Relaxed structures: WTeSe on SnSe2

In the stack, the two sheets are strained by up to about 3% to share a cell.

The stack (Se10Sn3Te4W4), relaxed in r2SCAN+rVV10:
21
Lattice="6.7288 0 0 3.3644 5.8273 0 0 0 24.0951" pbc="T T F"
Se 5.61 1.942 7.02
Se 8.971 3.888 7.019
Se 5.606 5.824 7.016
Sn 3.365 1.942 8.578
Sn 6.728 3.886 8.577
Sn 3.365 5.826 8.577
Se 4.48 0.006 10.14
Se 1.132 1.94 10.133
Se 4.483 3.881 10.143
Se 3.673 2.111 13.596
Se 7.03 2.114 13.612
Se 5.361 5.032 13.601
Se 8.726 5.021 13.605
W 0.311 0.169 15.238
W 3.677 0.171 15.236
W 1.992 3.081 15.237
W 5.351 3.087 15.237
Te 3.674 2.112 17.119
Te 7.037 2.113 17.119
Te 5.358 5.027 17.119
Te 8.721 5.025 17.118
